Relaxed surfaces of PtPd2Sn3 (P63/mcm)

Miller indices refer to the conventional cell with roughly a = 7.1 Å, c = 5.5 Å. A slab's termination, or an adsorbate's site, needn't be the most stable one. Unless it was free, the lattice is the bulk crystal's, which may come from another functional.

A (0001) slab (16 Pd, 8 Pt and 24 Sn atoms), relaxed in RPBE:
48
Lattice="7.2607 0 0 0 12.5759 0 0 0 25.4732" pbc="T T F"
Pd 3.595 2.069 7.243
Pt 0.174 0.014 7.271
Pd 0.023 8.408 7.254
Sn 6.104 2.062 8.317
Sn 6.031 10.598 8.321
Sn 2.525 12.504 8.495
Sn 2.417 4.1 8.626
Sn 6.023 6.343 8.586
Sn 2.386 8.438 8.63
Pd 7.172 4.13 9.772
Pt 3.591 6.281 9.801
Pd 7.133 8.528 9.944
Pd 3.757 10.494 9.863
Pd 3.779 2.029 9.987
Pt 7.244 0.007 10.053
Sn 1.095 6.295 11.187
Sn 1.273 2.121 11.279
Sn 1.287 10.498 11.317
Sn 4.808 4.206 11.364
Sn 4.766 8.344 11.388
Sn 4.918 12.558 11.475
Pt 3.438 6.257 12.641
Pd 0.008 4.195 12.667
Pd 7.253 8.384 12.712
Pt 0.193 0.031 12.832
Pd 3.623 2.093 12.806
Pd 3.638 10.48 12.761
Sn 5.973 6.306 13.999
Sn 6.083 2.082 14.109
Sn 6.125 10.52 14.085
Sn 2.357 4.167 14.194
Sn 2.343 8.365 14.156
Sn 2.535 12.569 14.286
Pt 3.647 6.281 15.42
Pd 7.112 4.259 15.486
Pd 3.758 10.336 15.529
Pd 7.134 8.37 15.61
Pt 0.039 0.007 15.672
Pd 3.719 2.158 15.702
Sn 1.213 2.188 16.847
Sn 1.244 10.426 16.843
Sn 4.868 12.521 16.888
Sn 1.105 6.36 16.978
Sn 4.787 4.226 17.156
Sn 4.86 8.266 17.152
Pd 0.036 4.219 18.231
Pt 3.457 6.274 18.202
Pd 3.608 10.456 18.22

A (0001) slab with C added as an adsorbate (1 C, 16 Pd, 8 Pt and 24 Sn atoms), relaxed in RPBE with the first 33 atoms held:
49
Lattice="7.2607 0 0 0 12.5759 0 0 0 25.4732" pbc="T T F"
Pt 0.174 0.014 6.021
Pd 3.595 2.069 5.993
Pd 0.023 8.408 6.004
Sn 6.104 2.062 7.067
Sn 6.031 10.598 7.071
Sn 2.525 12.504 7.245
Sn 6.023 6.343 7.336
Sn 2.417 4.1 7.376
Sn 2.386 8.438 7.38
Pd 7.172 4.13 8.522
Pt 3.591 6.281 8.551
Pd 3.757 10.494 8.613
Pd 3.779 2.029 8.737
Pd 7.133 8.528 8.694
Pt 7.244 0.007 8.803
Sn 1.095 6.295 9.937
Sn 1.273 2.121 10.029
Sn 4.808 4.206 10.114
Sn 4.766 8.344 10.138
Sn 1.287 10.498 10.067
Sn 4.918 12.558 10.225
Pd 0.008 4.195 11.417
Pt 3.438 6.257 11.391
Pd 7.253 8.384 11.462
Pd 3.638 10.48 11.511
Pt 0.193 0.031 11.582
Pd 3.623 2.093 11.556
Sn 5.973 6.306 12.749
Sn 6.125 10.52 12.835
Sn 6.083 2.082 12.859
Sn 2.357 4.167 12.944
Sn 2.343 8.365 12.906
Sn 2.535 12.569 13.036
Pt 3.659 6.288 14.215
Pd 7.156 4.209 14.253
Pd 3.819 10.225 14.303
Pt 0.058 0.019 14.42
Pd 3.704 2.145 14.417
Pd 6.921 8.466 14.399
Sn 1.028 6.446 15.466
Sn 1.265 10.423 15.512
Sn 1.274 2.125 15.644
Sn 4.858 12.512 15.565
Sn 4.861 4.168 15.839
Sn 4.721 8.205 16.071
Pd 0.254 4.223 17.027
Pt 3.265 5.987 16.966
Pd 3.562 10.546 16.977
C 1.886 4.995 17.652
